Relaxed surfaces of MgTe (I-43m)

Miller indices refer to the conventional cell with roughly a = 8.8 Å. A slab's termination, or an adsorbate's site, needn't be the most stable one. Unless it was free, the lattice is the bulk crystal's, which may come from another functional.

A (100) slab (12 Mg and 12 Te atoms), relaxed in r2SCAN+rVV10:
24
Lattice="8.7521 0 0 0 8.7521 0 0 0 24.8353" pbc="T T F"
Te 7.264 1.488 7.252
Te 1.488 7.264 7.252
Mg 1.142 1.142 7.857
Mg 7.61 7.61 7.857
Te 2.955 2.955 8.697
Te 5.797 5.797 8.697
Mg 5.795 2.957 8.992
Mg 2.957 5.795 8.992
Mg 3.086 3.086 11.495
Mg 5.666 5.666 11.495
Te 5.87 2.882 11.806
Te 2.882 5.87 11.806
Te 1.494 1.494 13.029
Te 7.258 7.258 13.029
Mg 7.462 1.29 13.34
Mg 1.29 7.462 13.34
Mg 1.419 1.419 15.843
Mg 7.333 7.333 15.843
Te 7.331 1.421 16.138
Te 1.421 7.331 16.138
Mg 5.518 3.234 16.979
Mg 3.234 5.518 16.979
Te 2.888 2.888 17.583
Te 5.864 5.864 17.583

A (310) slab (16 Mg and 16 Te atoms), relaxed in r2SCAN+rVV10:
32
Lattice="8.7521 0 0 -4.376 13.8383 0 0 0 23.7381" pbc="T T F"
Te 5.996 1.773 7.137
Te -1.491 6.393 7.192
Mg 3.384 2.062 7.66
Mg 1.128 6.641 7.827
Te 1.409 9.337 8.049
Te 3.024 4.735 8.128
Mg 5.907 4.318 8.328
Mg -1.197 8.726 8.554
Mg 5.685 1.094 9.809
Te -3.04 10.114 9.955
Te 2.811 0.866 10.066
Mg 2.856 10.15 10.199
Mg 3.087 3.614 10.739
Te 2.762 12.9 10.891
Mg -3.205 12.709 11.048
Te 5.867 3.617 11.08
Te 1.49 4.686 12.659
Mg 5.548 9.432 12.69
Te 2.762 9.241 12.848
Mg -1.289 4.688 12.999
Mg 2.856 11.991 13.539
Te -1.565 7.437 13.672
Te -3.04 12.027 13.783
Mg 1.309 7.209 13.929
Mg -1.197 13.415 15.184
Mg 1.531 3.985 15.41
Te 7.4 3.567 15.61
Te 1.409 12.805 15.69
Mg 5.504 1.662 15.912
Mg -0.992 6.241 16.078
Te 2.885 1.91 16.546
Te 1.62 6.53 16.601

A (110) slab (12 Mg and 12 Te atoms), relaxed in r2SCAN+rVV10:
24
Lattice="7.5795 0 0 -2.5265 7.1461 0 0 0 30.9247" pbc="T T F"
Te 0.897 1.268 7.01
Mg 4.443 6.284 7.663
Mg 2.197 0.047 9.161
Mg -0.688 2.087 9.161
Te 5.914 4.658 9.304
Te 2.42 7.128 9.304
Mg 4.289 6.065 11.152
Te 0.85 1.202 11.363
Te 3.364 4.757 13.353
Mg 1.744 2.466 13.607
Te 3.358 1.095 15.462
Te -0.087 3.53 15.462
Mg 4.765 3.531 15.462
Mg 1.741 5.669 15.462
Mg 1.744 2.466 17.317
Te 3.364 4.757 17.572
Te 0.85 1.202 19.562
Mg 4.289 6.065 19.772
Te 5.914 4.658 21.621
Te 2.42 7.128 21.621
Mg 2.197 0.047 21.764
Mg -0.688 2.087 21.764
Mg 4.443 6.284 23.262
Te 0.897 1.268 23.915

A (411) slab (20 Mg and 20 Te atoms), relaxed in r2SCAN+rVV10 with the first 16 atoms held:
40
Lattice="12.3773 0 0 -6.1887 13.1281 0 0 0 24.6344" pbc="T T F"
Mg 0 2.199 10.493
Mg -4.341 10.646 10.708
Mg 4.341 10.646 10.708
Te 6.189 12.702 11.235
Te 2.114 3.878 11.286
Te 10.264 3.878 11.286
Mg 0 5.682 11.724
Te 6.189 1.423 11.889
Mg 6.189 8.033 12.555
Mg 4.341 3.353 12.771
Mg 8.036 3.353 12.771
Te 6.189 5.408 13.298
Te -4.075 9.713 13.349
Te 4.075 9.713 13.349
Mg 6.189 11.517 13.787
Te 0 7.258 13.952
Te 4.364 4.622 7.181
Te -0.002 2.6 7.714
Mg 2.016 4.373 8.452
Mg 4.904 6.666 8.598
Mg -1.412 4.613 8.719
Te 0.247 6.769 9.092
Mg 0.033 9.46 9.102
Te 2.162 11.159 9.093
Te -2.116 11.118 9.177
Te 6.192 8.67 9.78
Mg 0.032 12.518 10.109
Mg -1.502 9.574 14.231
Mg 6.476 0.648 14.627
Mg 2.032 9.006 15.02
Te 8.328 2.518 15.407
Te 4.169 2.465 15.474
Te 0.226 11.146 15.539
Mg 4.648 5.205 15.593
Mg 10.798 1.789 16.058
Mg 0.933 5.793 16.123
Te 6.266 12.753 16.2
Mg 1.658 1.827 16.298
Te 3.185 7.124 16.833
Te -0.028 3.658 17.387
